Relaxed structures: Fm-3m PbS(111) on P-3m1 MgCl2(0001)

6 cells of PbS(111) on 8 of MgCl2(0001), with [1-21] along [11-20]; the film is strained by −0.7% and −0.7% in the plane and +0.9% along its normal. The learned potential PET-MAD placed the film on the substrate, for up to three pairs of terminations. DFT then relaxed up to 6 Å on each side of the interface, with the rest of the substrate held and the rest of the film rigid, and the same atoms of each slab alone.

The interface (64 Cl, 32 Mg, 42 Pb and 42 S atoms), relaxed in r2SCAN+rVV10:
180
Lattice="7.2295 0 0 0 12.5219 0 0 0 60.48" pbc="T T F"
Cl 1.804 1.04 6.706
Cl 5.419 1.04 6.706
Cl 3.611 4.17 6.706
Cl 7.226 4.17 6.706
Cl 1.804 7.301 6.706
Cl 5.419 7.301 6.706
Cl 3.611 10.431 6.706
Cl 7.226 10.431 6.706
Mg 1.801 3.126 8.084
Mg 5.416 3.126 8.084
Mg 3.608 6.256 8.084
Mg 7.223 6.256 8.084
Mg 1.801 9.387 8.084
Mg 5.416 9.387 8.084
Mg 3.608 12.517 8.084
Mg 7.223 12.517 8.084
Cl 3.61 2.082 9.448
Cl 7.225 2.082 9.448
Cl 1.802 5.213 9.448
Cl 5.417 5.213 9.448
Cl 3.61 8.343 9.448
Cl 7.225 8.343 9.448
Cl 1.802 11.474 9.448
Cl 5.417 11.474 9.448
Cl 1.807 1.044 12.542
Cl 5.422 1.044 12.542
Cl 0 4.174 12.542
Cl 3.615 4.174 12.542
Cl 1.807 7.304 12.542
Cl 5.422 7.304 12.542
Cl 0 10.435 12.542
Cl 3.615 10.435 12.542
Mg 0 0 13.908
Mg 3.615 0 13.908
Mg 1.807 3.13 13.908
Mg 5.422 3.13 13.908
Mg 0 6.261 13.908
Mg 3.615 6.261 13.908
Mg 1.807 9.391 13.908
Mg 5.422 9.391 13.908
Cl 0 2.087 15.274
Cl 3.615 2.087 15.274
Cl 1.807 5.218 15.274
Cl 5.422 5.218 15.274
Cl 0 8.348 15.274
Cl 3.615 8.348 15.274
Cl 1.807 11.478 15.274
Cl 5.422 11.478 15.274
Cl 1.807 1.044 18.387
Cl 5.422 1.044 18.387
Cl 0 4.174 18.387
Cl 3.615 4.174 18.387
Cl 1.807 7.304 18.387
Cl 5.422 7.304 18.387
Cl 0 10.435 18.387
Cl 3.615 10.435 18.387
Mg 0 0 19.753
Mg 3.615 0 19.753
Mg 1.807 3.13 19.753
Mg 5.422 3.13 19.753
Mg 0 6.261 19.753
Mg 3.615 6.261 19.753
Mg 1.807 9.391 19.753
Mg 5.422 9.391 19.753
Cl 0 2.087 21.119
Cl 3.615 2.087 21.119
Cl 1.807 5.218 21.119
Cl 5.422 5.218 21.119
Cl 0 8.348 21.119
Cl 3.615 8.348 21.119
Cl 1.807 11.478 21.119
Cl 5.422 11.478 21.119
Cl 1.824 1.008 24.203
Cl 5.44 1.029 24.215
Cl 0.001 4.153 24.151
Cl 3.642 4.154 24.152
Cl 1.822 7.319 24.151
Cl 5.438 7.328 24.157
Cl 0.012 10.438 24.216
Cl 3.635 10.438 24.216
Mg 1.822 3.11 25.507
Mg 3.644 6.257 25.497
Mg 7.228 6.259 25.497
Mg 5.439 3.133 25.563
Mg 1.824 9.376 25.56
Mg 5.439 9.396 25.592
Mg 0.007 12.516 25.599
Mg 3.641 12.517 25.598
Cl 1.817 5.217 26.822
Cl 0.027 2.103 26.939
Cl 3.624 2.105 26.934
Cl 5.435 5.226 26.902
Cl 0.02 8.318 26.928
Cl 3.631 8.315 26.923
Cl 1.824 11.46 26.96
Cl 5.439 11.473 26.98
Pb 1.917 0.96 30.185
Pb 1.912 9.296 30.184
Pb 1.948 5.118 30.254
S 3.163 11.387 31.445
S 3.186 3.013 31.506
S 3.181 7.234 31.492
S 6.953 0.952 31.631
S 6.951 9.298 31.633
S 6.957 5.124 31.653
Pb 4.473 0.946 33.32
Pb 0.794 3.027 33.282
Pb 4.486 5.125 33.333
Pb 0.794 7.222 33.279
Pb 4.473 9.302 33.32
Pb 0.792 11.386 33.261
S 5.62 3.034 34.975
S 5.622 7.217 34.975
S 5.635 11.384 34.984
S 2.13 0.947 35.065
S 2.126 5.125 35.066
S 2.13 9.302 35.065
Pb 6.887 0.951 36.749
Pb 3.272 3.038 36.749
Pb 6.887 5.125 36.749
Pb 3.272 7.212 36.749
Pb 6.887 9.299 36.749
Pb 3.272 11.386 36.749
S 4.477 0.951 38.48
S 0.862 3.038 38.48
S 4.477 5.125 38.48
S 0.862 7.212 38.48
S 4.477 9.299 38.48
S 0.862 11.386 38.48
Pb 2.067 0.951 40.211
Pb 5.682 3.038 40.211
Pb 2.067 5.125 40.211
Pb 5.682 7.212 40.211
Pb 2.067 9.299 40.211
Pb 5.682 11.386 40.211
S 6.887 0.951 41.942
S 3.272 3.038 41.942
S 6.887 5.125 41.942
S 3.272 7.212 41.942
S 6.887 9.299 41.942
S 3.272 11.386 41.942
Pb 4.477 0.951 43.673
Pb 0.862 3.038 43.673
Pb 4.477 5.125 43.673
Pb 0.862 7.212 43.673
Pb 4.477 9.299 43.673
Pb 0.862 11.386 43.673
S 2.067 0.951 45.404
S 5.682 3.038 45.404
S 2.067 5.125 45.404
S 5.682 7.212 45.404
S 2.067 9.299 45.404
S 5.682 11.386 45.404
Pb 6.887 0.951 47.135
Pb 3.272 3.038 47.135
Pb 6.887 5.125 47.135
Pb 3.272 7.212 47.135
Pb 6.887 9.299 47.135
Pb 3.272 11.386 47.135
S 4.408 0.95 48.825
S 4.408 5.123 48.825
S 4.408 9.297 48.825
S 0.946 3.035 48.934
S 0.946 7.209 48.934
S 0.946 11.383 48.934
Pb 2.062 0.949 50.613
Pb 5.724 3.036 50.613
Pb 2.062 5.123 50.613
Pb 5.724 7.21 50.613
Pb 2.062 9.297 50.613
Pb 5.724 11.384 50.613
S 6.777 0.948 52.253
S 6.777 5.122 52.253
S 6.777 9.296 52.253
S 3.442 3.032 52.483
S 3.442 7.206 52.483
S 3.442 11.38 52.483
Pb 4.66 0.946 53.791
Pb 4.66 5.12 53.791
Pb 4.66 9.294 53.791

The strained slab of Fm-3m PbS(111) alone (42 Pb and 42 S atoms), relaxed in r2SCAN+rVV10:
84
Lattice="7.2295 0 0 0 12.5219 0 0 0 38.4" pbc="T T F"
Pb 1.903 0.948 7.412
Pb 1.903 5.122 7.413
Pb 1.904 9.297 7.413
S 3.145 3.035 8.7
S 3.145 7.21 8.699
S 3.146 11.384 8.699
S 6.967 0.949 8.897
S 6.967 5.122 8.897
S 6.968 9.296 8.897
Pb 0.802 3.036 10.523
Pb 0.802 7.209 10.523
Pb 0.802 11.384 10.522
Pb 4.473 0.948 10.569
Pb 4.473 5.122 10.569
Pb 4.473 9.296 10.568
S 5.617 3.035 12.219
S 5.617 7.209 12.218
S 5.617 11.383 12.218
S 2.136 0.947 12.325
S 2.135 5.121 12.325
S 2.135 9.295 12.324
Pb 6.889 0.946 14.007
Pb 3.275 3.033 14.007
Pb 6.889 5.12 14.007
Pb 3.275 7.207 14.007
Pb 6.889 9.294 14.007
Pb 3.275 11.381 14.007
S 4.479 0.946 15.738
S 0.865 3.033 15.738
S 4.479 5.12 15.738
S 0.865 7.207 15.738
S 4.479 9.294 15.738
S 0.865 11.381 15.738
Pb 2.07 0.946 17.469
Pb 5.684 3.033 17.469
Pb 2.07 5.12 17.469
Pb 5.684 7.207 17.469
Pb 2.07 9.294 17.469
Pb 5.684 11.381 17.469
S 6.889 0.946 19.2
S 3.275 3.033 19.2
S 6.889 5.12 19.2
S 3.275 7.207 19.2
S 6.889 9.294 19.2
S 3.275 11.381 19.2
Pb 4.479 0.946 20.931
Pb 0.865 3.033 20.931
Pb 4.479 5.12 20.931
Pb 0.865 7.207 20.931
Pb 4.479 9.294 20.931
Pb 0.865 11.381 20.931
S 2.07 0.946 22.662
S 5.684 3.033 22.662
S 2.07 5.12 22.662
S 5.684 7.207 22.662
S 2.07 9.294 22.662
S 5.684 11.381 22.662
Pb 6.889 0.946 24.393
Pb 3.275 3.033 24.393
Pb 6.889 5.12 24.393
Pb 3.275 7.207 24.393
Pb 6.889 9.294 24.393
Pb 3.275 11.381 24.393
S 4.41 0.945 26.082
S 4.41 5.119 26.082
S 4.41 9.293 26.082
S 0.949 3.031 26.192
S 0.949 7.205 26.192
S 0.949 11.379 26.192
Pb 2.065 0.945 27.871
Pb 5.726 3.032 27.871
Pb 2.065 5.119 27.871
Pb 5.726 7.206 27.871
Pb 2.065 9.293 27.871
Pb 5.726 11.38 27.871
S 6.779 0.944 29.511
S 6.779 5.118 29.511
S 6.779 9.292 29.511
S 3.445 3.028 29.741
S 3.445 7.202 29.741
S 3.445 11.376 29.741
Pb 4.662 0.942 31.049
Pb 4.662 5.116 31.049
Pb 4.662 9.29 31.049
